Relaxed structures from a DFT study of one Mn atom on free-standing pristine monolayer GaS

They can include metastable forms and reference structures, such as a clean host or a free molecule. Learned potentials proposed many of the starting structures, and made any amorphous part.

A slab (32 Ga, 1 Mn and 32 S atoms, net moment 1 μB), relaxed in r2SCAN+rVV10:
65
Lattice="14.3082 0 0 -7.1541 12.3913 0 0 0 19" pbc="T T F"
S 1.819 1.011 6.694
S 5.398 1.025 6.739
S -0.002 4.149 6.688
S 3.587 4.121 6.732
S 7.165 4.122 6.729
S -1.78 7.208 6.739
S 1.794 7.223 6.723
S 5.376 7.223 6.731
S 8.965 7.204 6.736
S -3.544 10.307 6.739
S 0.021 10.327 6.739
S 3.558 10.315 6.683
S 7.189 10.311 6.693
S 12.524 1.03 6.789
S 9.018 1.057 6.895
S 10.746 4.053 6.896
Ga 3.589 2.048 7.781
Ga 0.047 2.086 7.758
Ga 7.161 2.08 7.844
Ga -1.76 5.157 7.845
Ga 1.784 5.155 7.789
Ga 5.379 5.154 7.804
Ga 8.931 5.15 7.843
Ga -3.559 8.239 7.815
Ga 0.008 8.255 7.805
Ga 3.58 8.267 7.788
Ga 7.174 8.258 7.777
Ga -5.341 11.346 7.777
Ga 1.808 11.335 7.844
Ga 5.368 11.306 7.75
Ga -1.76 11.353 7.816
Ga 10.823 2.012 8.066
Ga -0.015 2.086 10.191
Ga 3.592 2.079 10.223
Ga 1.769 5.155 10.226
Ga 5.366 5.16 10.245
Ga 7.146 8.24 10.218
Ga 0.004 8.257 10.246
Ga 3.57 8.277 10.226
Ga -5.268 11.307 10.214
Ga 5.33 11.352 10.183
Ga 7.123 2.084 10.27
Ga -1.779 5.159 10.281
Ga 8.907 5.184 10.268
Ga -3.558 8.23 10.255
Ga -1.751 11.357 10.256
Ga 1.797 11.351 10.28
Ga 10.801 2.027 10.572
S 5.339 1.032 11.331
S 0.017 4.109 11.329
S 3.564 4.129 11.304
S -1.768 7.225 11.341
S 1.797 7.22 11.301
S 5.359 7.238 11.302
S 8.926 7.255 11.33
S -3.521 10.294 11.323
S 0.015 10.308 11.341
S 3.602 10.317 11.331
S 1.861 0.955 11.372
S 8.841 1.014 11.358
S 7.13 4.144 11.356
S 10.691 4.232 11.355
S 7.259 10.303 11.366
Mn 13.84 0.256 11.689
S 12.071 1.322 12.317

A slab (32 Ga, 1 Mn and 32 S atoms, net moment 3 μB), relaxed in r2SCAN+rVV10:
65
Lattice="14.3082 0 0 -7.1541 12.3913 0 0 0 19" pbc="T T F"
S 1.784 1.035 6.492
S 5.366 1.03 6.46
S 8.94 1.03 6.46
S 12.521 1.035 6.492
S -0.002 4.127 6.492
S 3.577 4.132 6.459
S 7.153 4.132 6.461
S 10.728 4.132 6.459
S -1.788 7.231 6.46
S 1.785 7.232 6.46
S 5.365 7.228 6.461
S 8.94 7.228 6.461
S -3.575 10.327 6.46
S -0.002 10.326 6.477
S 3.572 10.327 6.46
S 7.153 10.325 6.46
Ga 3.588 2.07 7.539
Ga 7.153 2.067 7.535
Ga 10.718 2.07 7.539
Ga -1.8 5.172 7.539
Ga 1.797 5.172 7.539
Ga 5.365 5.164 7.536
Ga 8.94 5.164 7.536
Ga -3.58 8.261 7.535
Ga -0.002 8.257 7.544
Ga 3.576 8.261 7.535
Ga 7.153 8.26 7.536
Ga -5.365 11.346 7.539
Ga 5.362 11.347 7.539
Ga -1.793 11.361 7.544
Ga 1.79 11.361 7.544
Ga -0.001 2.066 7.56
Ga -0.001 2.066 10.004
Ga 3.621 2.069 9.973
Ga 7.153 2.064 9.974
Ga 10.684 2.069 9.973
Ga -1.816 5.201 9.973
Ga 1.812 5.201 9.973
Ga 5.369 5.166 9.976
Ga 8.936 5.166 9.976
Ga -3.577 8.262 9.974
Ga -0.002 8.256 9.983
Ga 3.574 8.262 9.974
Ga 7.153 8.255 9.976
Ga -5.347 11.318 9.973
Ga 5.344 11.318 9.973
Ga -1.795 11.362 9.983
Ga 1.792 11.362 9.983
S 7.153 4.131 11.048
S 5.364 7.228 11.048
S 8.941 7.228 11.048
S -0.002 10.326 11.045
S 1.905 0.965 11.073
S 5.384 1.035 11.059
S 8.921 1.035 11.059
S 12.401 0.965 11.073
S 3.579 4.133 11.054
S 10.726 4.133 11.054
S -0.002 4.266 11.073
S -1.802 7.245 11.059
S 1.799 7.245 11.059
S -3.57 10.308 11.059
S 3.567 10.308 11.059
S 7.153 10.323 11.054
Mn -0.003 2.065 12.541

A slab (32 Ga, 1 Mn and 32 S atoms, net moment 3 μB), relaxed in r2SCAN+rVV10:
65
Lattice="14.3082 0 0 -7.1541 12.3913 0 0 0 19" pbc="T T F"
S 5.395 1.046 6.29
S 8.964 1.044 6.288
S 1.821 1.053 6.301
S 12.537 1.053 6.301
S 0.026 4.149 6.306
S 7.18 4.147 6.295
S 3.602 4.151 6.29
S 10.758 4.152 6.289
S -1.762 7.245 6.302
S 1.812 7.245 6.302
S 5.385 7.242 6.288
S 8.974 7.243 6.288
S -3.549 10.341 6.306
S 0.025 10.34 6.302
S 3.6 10.341 6.307
S 7.179 10.332 6.301
Ga 0.024 2.079 7.354
Ga 3.618 2.09 7.38
Ga 7.18 2.079 7.369
Ga 10.739 2.091 7.38
Ga -1.77 5.181 7.374
Ga 1.822 5.181 7.374
Ga 5.39 5.181 7.369
Ga 8.971 5.181 7.369
Ga -3.554 8.269 7.374
Ga 0.025 8.277 7.381
Ga 3.605 8.269 7.374
Ga 7.179 8.256 7.379
Ga -5.343 11.375 7.354
Ga -1.758 11.38 7.374
Ga 1.809 11.381 7.374
Ga 5.393 11.376 7.355
Ga 0.025 2.095 9.792
Ga 3.619 2.091 9.831
Ga 7.182 2.079 9.805
Ga 10.744 2.091 9.831
Ga -1.773 5.183 9.812
Ga 1.825 5.183 9.812
Ga 5.391 5.182 9.805
Ga 8.971 5.181 9.805
Ga -3.553 8.266 9.812
Ga 0.026 8.277 9.821
Ga 3.605 8.266 9.812
Ga 7.181 8.261 9.831
Ga -5.329 11.368 9.792
Ga -1.754 11.382 9.812
Ga 1.806 11.382 9.812
Ga 5.381 11.369 9.793
S 1.761 1.018 10.918
S 12.603 1.016 10.922
S 5.4 1.05 10.891
S 8.961 1.05 10.891
S 0.026 4.144 10.879
S 7.18 4.147 10.881
S 3.609 4.154 10.891
S 10.752 4.154 10.891
S -1.767 7.242 10.891
S 1.819 7.242 10.891
S 5.389 7.237 10.891
S 8.972 7.236 10.891
S -3.554 10.344 10.879
S 0.026 10.347 10.891
S 3.605 10.344 10.879
S 7.18 10.409 10.922
Mn 0.032 0.017 12.712

A slab (32 Ga, 1 Mn and 32 S atoms, net moment 1 μB), relaxed in r2SCAN+rVV10:
65
Lattice="14.3082 0 0 -7.1541 12.3913 0 0 0 19" pbc="T T F"
S 1.76 1.017 6.678
S 5.36 1.011 7.18
S 8.914 1.022 7.221
S 12.467 1.011 7.178
S -0.036 4.138 7.178
S 3.555 4.139 7.179
S 7.128 4.116 7.205
S 10.7 4.116 7.205
S -1.822 7.21 7.221
S 1.759 7.208 7.216
S 5.341 7.21 7.221
S 8.914 7.21 7.205
S -3.589 10.293 7.178
S -0.033 10.313 7.216
S 3.552 10.313 7.217
S 7.108 10.293 7.178
Ga 0.061 1.997 8.055
Ga 3.458 1.998 8.056
Ga -5.394 11.447 8.055
Ga 7.119 2.057 8.284
Ga 10.708 2.056 8.284
Ga -1.82 5.139 8.284
Ga 1.759 5.132 8.281
Ga 5.34 5.139 8.284
Ga 8.913 5.147 8.282
Ga -3.615 8.247 8.284
Ga -0.028 8.246 8.284
Ga 3.547 8.246 8.284
Ga 7.134 8.247 8.284
Ga 1.759 11.342 8.284
Ga -1.831 11.35 8.281
Ga 5.35 11.351 8.281
Mn 1.759 1.017 9.507
Ga 7.12 2.057 10.719
Ga 10.708 2.056 10.719
Ga -1.821 5.139 10.719
Ga 1.759 5.132 10.722
Ga 5.34 5.139 10.719
Ga 8.913 5.147 10.721
Ga -3.615 8.247 10.719
Ga -0.028 8.246 10.719
Ga 3.547 8.246 10.719
Ga 7.134 8.247 10.719
Ga 1.759 11.342 10.719
Ga -1.831 11.35 10.722
Ga 5.35 11.351 10.722
Ga 0.058 2 10.95
Ga 3.462 1.999 10.949
Ga -5.395 11.443 10.95
S 5.362 1.01 11.825
S 8.914 1.022 11.782
S 12.466 1.011 11.826
S -0.036 4.14 11.826
S 3.555 4.139 11.824
S 7.128 4.116 11.799
S 10.699 4.116 11.798
S -1.822 7.21 11.782
S 1.759 7.208 11.787
S 5.341 7.21 11.782
S 8.914 7.21 11.798
S -3.588 10.292 11.826
S -0.033 10.313 11.787
S 3.552 10.313 11.787
S 7.107 10.292 11.826
S 1.76 1.017 12.322

A slab (32 Ga, 1 Mn and 32 S atoms, net moment 1 μB), relaxed in r2SCAN+rVV10:
65
Lattice="14.3082 0 0 -7.1541 12.3913 0 0 0 19" pbc="T T F"
S 7.152 10.326 6.676
S 5.367 1.034 7.19
S 8.938 1.035 7.19
S 1.794 1.06 7.161
S 12.509 1.061 7.16
S -0.002 4.126 7.201
S 3.579 4.128 7.206
S 7.152 4.127 7.189
S 10.725 4.128 7.207
S -1.794 7.231 7.201
S 1.791 7.231 7.201
S 5.344 7.208 7.16
S 8.96 7.209 7.161
S -3.551 10.319 7.161
S -0.002 10.331 7.205
S 3.548 10.319 7.159
Ga 7.152 8.349 8.037
Ga -5.445 11.314 8.036
Ga 5.44 11.315 8.034
Ga -0.002 2.051 8.267
Ga 3.58 2.058 8.268
Ga 7.152 2.065 8.268
Ga 10.725 2.058 8.27
Ga -1.789 5.164 8.27
Ga 1.786 5.163 8.27
Ga 5.372 5.163 8.27
Ga 8.932 5.163 8.268
Ga -3.591 8.268 8.268
Ga -0.001 8.26 8.27
Ga 3.588 8.269 8.267
Ga -1.795 11.367 8.27
Ga 1.791 11.365 8.268
Mn 7.15 10.328 9.456
Ga -0.001 2.05 10.708
Ga 3.578 2.056 10.704
Ga 7.152 2.066 10.707
Ga 10.728 2.056 10.706
Ga -1.788 5.164 10.705
Ga 1.787 5.165 10.704
Ga 5.374 5.167 10.705
Ga 8.931 5.166 10.704
Ga -3.592 8.269 10.708
Ga -0.002 8.261 10.704
Ga 3.589 8.27 10.707
Ga -1.798 11.366 10.706
Ga 1.794 11.366 10.703
Ga 7.154 8.378 10.931
Ga -5.469 11.302 10.931
Ga 5.463 11.301 10.932
S 5.367 1.035 11.784
S 8.939 1.034 11.782
S 1.793 1.055 11.807
S 12.513 1.054 11.808
S -0.001 4.127 11.771
S 3.58 4.128 11.766
S 7.153 4.129 11.783
S 10.725 4.129 11.766
S -1.793 7.231 11.772
S 1.792 7.231 11.771
S 5.35 7.214 11.806
S 8.957 7.213 11.807
S -3.559 10.321 11.806
S -0.002 10.331 11.766
S 3.553 10.321 11.808
S 7.152 10.327 12.324

A slab (32 Ga, 1 Mn and 32 S atoms, net moment 1 μB), relaxed in r2SCAN+rVV10:
65
Lattice="14.3082 0 0 -7.1541 12.3913 0 0 0 19" pbc="T T F"
S 12.539 1.179 6.837
S 3.523 10.273 6.937
S 7.232 10.289 6.975
S 1.806 1.017 7.127
S 5.382 1.034 7.09
S 3.6 4.129 7.093
S 7.159 4.127 7.103
S 0.02 4.159 7.091
S 10.731 4.16 7.085
S -1.783 7.242 7.088
S -3.578 10.333 7.147
S 0.016 10.326 7.141
S 8.958 1.007 7.165
S 1.815 7.244 7.16
S 5.375 7.246 7.188
S 8.93 7.245 7.154
Ga 5.381 11.426 7.709
Ga -0.016 2.07 8.107
Ga 10.785 2.063 8.126
Ga 3.603 2.068 8.176
Ga 7.153 2.067 8.191
Ga 5.378 5.149 8.199
Ga -1.785 5.183 8.161
Ga 1.817 5.157 8.176
Ga 8.943 5.159 8.181
Ga -3.559 8.257 8.199
Ga -0.008 8.259 8.199
Ga 3.59 8.317 8.226
Ga 7.159 8.31 8.235
Ga -5.392 11.342 8.209
Ga 1.859 11.32 8.213
Ga -1.773 11.371 8.186
Ga 4.725 11.791 9.965
Ga 0.024 2.06 10.564
Ga 3.605 2.06 10.615
Ga 7.142 2.064 10.627
Ga 10.731 2.066 10.582
Ga 1.804 5.132 10.599
Ga 5.376 5.145 10.635
Ga 8.948 5.145 10.61
Ga -1.786 5.168 10.601
Ga -3.56 8.246 10.634
Ga -0.014 8.249 10.634
Ga -1.778 11.36 10.61
Ga 3.564 8.278 10.697
Ga 7.169 8.304 10.691
Ga -5.405 11.321 10.667
Ga 1.863 11.32 10.682
S 0.009 4.113 11.647
S 1.789 1.035 11.657
S 5.371 1.024 11.709
S 8.958 1.037 11.668
S 3.585 4.114 11.703
S 7.166 4.121 11.708
S 10.739 4.132 11.673
S -1.785 7.207 11.717
S 1.769 7.167 11.676
S 5.372 7.217 11.699
S 8.962 7.187 11.681
S -3.55 10.327 11.673
S -0.027 10.319 11.685
S 12.553 1.153 11.753
S 7.394 10.188 11.998
S 3.306 10.118 12.083
Mn 5.336 11.207 12.163

A slab (32 Ga, 1 Mn and 32 S atoms, net moment 1 μB), relaxed in r2SCAN+rVV10:
65
Lattice="14.3082 0 0 -7.1541 12.3913 0 0 0 19" pbc="T T F"
S 7.167 10.37 6.678
S 1.808 1.096 7.198
S 5.381 1.078 7.223
S 8.953 1.078 7.223
S 12.527 1.096 7.198
S 0.013 4.169 7.234
S 3.594 4.172 7.239
S 7.167 4.171 7.223
S 10.74 4.172 7.239
S -1.779 7.274 7.234
S 1.805 7.274 7.234
S 5.364 7.257 7.197
S 8.97 7.257 7.197
S -3.544 10.365 7.199
S 0.013 10.374 7.239
S 3.57 10.364 7.199
Ga 7.167 8.425 8.074
Ga -5.456 11.342 8.075
Ga 5.482 11.342 8.075
Ga 0.013 2.092 8.296
Ga 3.591 2.099 8.3
Ga 7.167 2.109 8.3
Ga 10.743 2.099 8.3
Ga -1.775 5.207 8.301
Ga 1.8 5.207 8.301
Ga 5.388 5.211 8.3
Ga 8.946 5.211 8.3
Ga -3.579 8.312 8.296
Ga 0.013 8.303 8.301
Ga 3.605 8.312 8.296
Ga -1.784 11.409 8.3
Ga 1.809 11.408 8.3
Mn 7.167 10.37 9.557
Ga 0.013 2.095 10.736
Ga 3.595 2.102 10.736
Ga 7.167 2.109 10.739
Ga 10.739 2.102 10.736
Ga -1.774 5.207 10.736
Ga 1.8 5.207 10.736
Ga 5.387 5.206 10.736
Ga 8.947 5.206 10.736
Ga -3.576 8.311 10.736
Ga 0.013 8.303 10.736
Ga 3.602 8.311 10.736
Ga -1.779 11.41 10.736
Ga 1.805 11.41 10.736
Ga 7.167 8.389 10.968
Ga -5.425 11.36 10.967
Ga 5.451 11.36 10.967
S 1.81 1.104 11.844
S 5.381 1.078 11.817
S 8.953 1.078 11.816
S 12.524 1.104 11.844
S 0.013 4.169 11.805
S 3.594 4.172 11.8
S 7.167 4.171 11.816
S 10.74 4.172 11.8
S -1.78 7.274 11.805
S 1.805 7.274 11.805
S 5.358 7.251 11.845
S 8.976 7.251 11.845
S -3.536 10.362 11.844
S 0.013 10.374 11.801
S 3.561 10.362 11.844
S 7.167 10.371 12.322

A slab (32 Ga, 1 Mn and 32 S atoms, net moment 1 μB), relaxed in r2SCAN+rVV10:
65
Lattice="14.3082 0 0 -7.1541 12.3913 0 0 0 19" pbc="T T F"
S 12.556 1.027 6.678
S 1.85 1.021 7.172
S 5.402 1.032 7.215
S 8.953 1.02 7.172
S 3.616 4.126 7.199
S 7.188 4.126 7.199
S 0.043 4.15 7.173
S 10.76 4.15 7.172
S -1.753 7.218 7.211
S 1.829 7.22 7.215
S 5.402 7.22 7.199
S 8.974 7.22 7.215
S -3.545 10.323 7.211
S 0.04 10.323 7.211
S 3.595 10.302 7.173
S 7.209 10.302 7.172
Ga -0.049 2.01 8.047
Ga 10.852 2.011 8.048
Ga 5.402 11.451 8.048
Ga 3.608 2.067 8.278
Ga 7.196 2.066 8.279
Ga -1.753 5.142 8.277
Ga 1.828 5.149 8.279
Ga 8.976 5.149 8.279
Ga 5.402 5.157 8.276
Ga -3.54 8.256 8.278
Ga 0.035 8.256 8.278
Ga 3.622 8.256 8.279
Ga 7.181 8.257 8.279
Ga -5.343 11.361 8.277
Ga -1.753 11.352 8.278
Ga 1.838 11.361 8.277
Mn 12.556 1.027 9.488
Ga 3.607 2.066 10.714
Ga 7.196 2.066 10.714
Ga -1.752 5.143 10.718
Ga 1.828 5.149 10.714
Ga 8.976 5.149 10.714
Ga 5.402 5.157 10.715
Ga -3.54 8.256 10.713
Ga 0.035 8.256 10.713
Ga 3.622 8.257 10.714
Ga 7.181 8.257 10.714
Ga -5.342 11.361 10.718
Ga -1.753 11.352 10.713
Ga 1.837 11.36 10.718
Ga -0.055 2.006 10.942
Ga 10.859 2.007 10.942
Ga 5.402 11.459 10.942
S 1.848 1.021 11.82
S 5.402 1.031 11.776
S 8.955 1.021 11.819
S 0.043 4.148 11.819
S 3.616 4.127 11.793
S 7.187 4.126 11.792
S 10.761 4.148 11.819
S -1.753 7.219 11.782
S 1.828 7.22 11.776
S 5.402 7.219 11.793
S 8.975 7.221 11.777
S -3.544 10.322 11.782
S 0.039 10.323 11.782
S 3.597 10.303 11.819
S 7.207 10.303 11.82
S 12.555 1.027 12.322

A slab (32 Ga and 32 S atoms), relaxed in r2SCAN+rVV10:
64
Lattice="14.3082 0 0 -7.1541 12.3913 0 0 0 19" pbc="T T F"
S 1.76 1.017 7.206
S 5.336 1.017 7.209
S 8.914 1.017 7.208
S 12.491 1.017 7.207
S -0.029 4.114 7.207
S 3.548 4.114 7.208
S 7.125 4.115 7.207
S 10.702 4.115 7.208
S -1.818 7.213 7.208
S 1.759 7.213 7.207
S 5.337 7.213 7.207
S 8.914 7.213 7.208
S -3.606 10.311 7.207
S -0.029 10.311 7.208
S 3.548 10.311 7.208
S 7.126 10.311 7.207
Ga -0.027 2.049 8.281
Ga 3.546 2.049 8.282
Ga 7.125 2.05 8.281
Ga 10.703 2.049 8.281
Ga -1.817 5.147 8.281
Ga 1.759 5.147 8.281
Ga 5.336 5.147 8.281
Ga 8.913 5.147 8.281
Ga -3.606 8.246 8.281
Ga -0.029 8.245 8.281
Ga 3.548 8.245 8.281
Ga 7.125 8.246 8.281
Ga -5.394 11.345 8.281
Ga -1.818 11.343 8.281
Ga 1.759 11.343 8.281
Ga 5.337 11.344 8.281
Ga 7.126 2.05 10.719
Ga 10.702 2.049 10.719
Ga -0.031 2.051 10.721
Ga 3.55 2.05 10.719
Ga -1.817 5.147 10.719
Ga 1.759 5.147 10.719
Ga 5.337 5.148 10.719
Ga 8.913 5.147 10.719
Ga -3.606 8.245 10.719
Ga -0.029 8.245 10.719
Ga 3.548 8.245 10.719
Ga 7.125 8.245 10.719
Ga -5.395 11.341 10.72
Ga -1.817 11.342 10.719
Ga 1.759 11.343 10.719
Ga 5.337 11.343 10.719
S 1.76 1.017 11.791
S 5.337 1.017 11.793
S 8.914 1.017 11.793
S 12.49 1.017 11.794
S -0.029 4.116 11.794
S 3.548 4.115 11.792
S 7.125 4.115 11.793
S 10.702 4.115 11.793
S -1.818 7.213 11.793
S 1.759 7.213 11.793
S 5.337 7.213 11.793
S 8.914 7.213 11.793
S -3.606 10.31 11.794
S -0.029 10.31 11.793
S 3.548 10.311 11.792
S 7.125 10.31 11.794
